Relaxed surfaces of Ni3Pt (Pm-3m)

Miller indices refer to the conventional cell with roughly a = 3.6 Å. A slab's termination, or an adsorbate's site, needn't be the most stable one. Unless it was free, the lattice is the bulk crystal's, which may come from another functional.

A (221) slab (54 Ni and 18 Pt atoms, net moment 53.6 μB), relaxed in r2SCAN:
72
Lattice="5.1234 0 0 0 15.3703 0 0 0 25.0884" pbc="T T F"
Ni 0 14.453 7.245
Pt 2.562 14.489 7.187
Ni 1.316 12.372 7.76
Ni 3.807 12.372 7.76
Ni 1.206 4.622 7.888
Ni 3.918 4.622 7.888
Ni 0 2.547 8.319
Pt 2.562 2.54 8.299
Pt 0 10.285 8.312
Ni 2.562 10.307 8.349
Ni 1.286 0.45 8.926
Ni 3.837 0.45 8.926
Ni 1.236 8.131 8.931
Ni 3.888 8.131 8.931
Pt 2.562 6.057 9.434
Ni 0 6.068 9.465
Pt 0 13.686 9.568
Ni 2.562 13.687 9.552
Ni 1.29 3.842 10.105
Ni 3.833 3.842 10.105
Ni 1.274 11.532 10.146
Ni 3.849 11.532 10.146
Pt 0 1.671 10.744
Ni 0 9.381 10.711
Pt 2.562 9.387 10.723
Ni 2.562 1.689 10.758
Ni 1.277 7.246 11.318
Ni 3.846 7.246 11.318
Ni 1.277 14.929 11.39
Ni 3.847 14.929 11.39
Pt 0 5.092 11.905
Ni 2.562 5.102 11.9
Pt 2.562 12.801 11.947
Ni 0 12.803 11.972
Ni 1.281 2.989 12.544
Ni 3.843 2.989 12.544
Ni 1.281 10.674 12.544
Ni 3.843 10.674 12.544
Pt 0 8.547 13.142
Ni 2.562 8.545 13.117
Ni 0 0.875 13.188
Pt 2.562 0.886 13.183
Ni 1.285 6.419 13.699
Ni 3.839 6.419 13.699
Ni 1.285 14.102 13.77
Ni 3.839 14.102 13.77
Ni 0 4.288 14.331
Pt 2.562 4.306 14.345
Pt 0 11.96 14.365
Ni 2.562 11.966 14.378
Ni 1.287 9.816 14.942
Ni 3.836 9.816 14.942
Ni 1.272 2.135 14.984
Ni 3.852 2.135 14.984
Ni 0 7.661 15.537
Pt 2.562 7.662 15.521
Ni 2.562 15.28 15.624
Pt 0 15.291 15.655
Ni 1.275 5.527 16.162
Ni 3.848 5.527 16.162
Ni 1.326 13.217 16.157
Ni 3.798 13.217 16.157
Ni 0 11.041 16.739
Pt 0 3.437 16.79
Ni 2.562 3.43 16.77
Pt 2.562 11.062 16.777
Ni 1.356 1.356 17.2
Ni 3.767 1.356 17.2
Ni 1.246 8.976 17.329
Ni 3.878 8.976 17.329
Ni 2.562 6.895 17.844
Pt 0 6.858 17.901

A (211) slab (42 Ni and 14 Pt atoms, net moment 41.7 μB), relaxed in r2SCAN:
56
Lattice="5.1234 0 0 0 12.5498 0 0 0 24.5731" pbc="T T F"
Ni 1.272 0.044 7.277
Ni 3.852 0.044 7.277
Pt 0 2.127 7.859
Ni 2.562 2.118 7.913
Pt 0 8.385 7.898
Ni 2.562 8.491 7.985
Ni 1.326 4.146 8.596
Ni 3.797 4.146 8.596
Ni 1.283 10.44 8.579
Ni 3.841 10.44 8.579
Pt 2.562 6.256 9.208
Ni 0 6.28 9.308
Ni 0 12.546 9.354
Pt 2.562 12.488 9.371
Ni 1.282 2.094 10.075
Ni 3.841 2.094 10.075
Ni 1.278 8.356 10.067
Ni 3.846 8.356 10.067
Pt 0 4.217 10.783
Ni 2.562 4.193 10.794
Pt 0 10.48 10.85
Ni 2.562 10.453 10.835
Ni 1.293 6.286 11.504
Ni 3.83 6.286 11.504
Ni 1.275 0.01 11.577
Ni 3.849 0.01 11.577
Ni 0 2.092 12.287
Pt 2.562 2.092 12.287
Ni 0 8.367 12.287
Pt 2.562 8.367 12.287
Ni 1.275 4.173 12.996
Ni 3.849 4.173 12.996
Ni 1.293 10.447 13.069
Ni 3.83 10.447 13.069
Pt 0 6.253 13.723
Ni 2.562 6.28 13.738
Pt 0 12.516 13.79
Ni 2.562 12.54 13.779
Ni 1.282 2.089 14.498
Ni 3.841 2.089 14.498
Ni 1.278 8.377 14.506
Ni 3.846 8.377 14.506
Ni 0 4.187 15.219
Pt 2.562 4.245 15.202
Ni 0 10.453 15.265
Pt 2.562 10.477 15.365
Ni 1.326 0.038 15.977
Ni 3.797 0.038 15.977
Ni 1.283 6.294 15.994
Ni 3.841 6.294 15.994
Ni 2.562 8.242 16.589
Pt 0 2.057 16.714
Ni 2.562 2.065 16.66
Pt 0 8.348 16.675
Ni 1.272 4.14 17.296
Ni 3.852 4.14 17.296
